Relaxed structures from a DFT study of gaseous InH3(OH2); name: aquatrihydridoindium

They can include metastable forms and fragments. An ion may have rearranged or come apart. Learned potentials proposed many of the starting structures.

The neutral form of InH3(OH2) (5 H, 1 In and 1 O atoms, singlet), relaxed in ωB97X-D3(BJ):
7
pbc="F F F"
In -0.309 -0.931 0.475
H -1.101 -1.875 -0.726
H 1.358 -1.222 0.842
H -1.243 0.019 1.582
O 0.247 1.026 -0.856
H -0.151 1.813 -0.468
H 1.2 1.169 -0.849

The cation of InH3(OH2) (5 H, 1 In and 1 O atoms, charge +1, doublet), relaxed in ωB97X-D3(BJ):
7
pbc="F F F"
In -0.675 -0.799 0.387
H -0.536 -1.865 -0.888
H 1.584 -1.352 1.181
H -1.094 -0.086 1.835
O 0.124 1.055 -0.659
H 0.172 1.943 -0.28
H 0.425 1.104 -1.576

The anion of InH3(OH2) (5 H, 1 In and 1 O atoms, charge -1, doublet), relaxed in ωB97X-D3(BJ):
7
pbc="F F F"
In -0.369 -1.343 0.646
H -1.191 -2.583 -0.327
H 1.226 -0.923 -0.072
H -1.343 0.168 0.709
O 0.685 1.936 -0.438
H -0.162 1.657 -0.059
H 1.154 1.088 -0.46
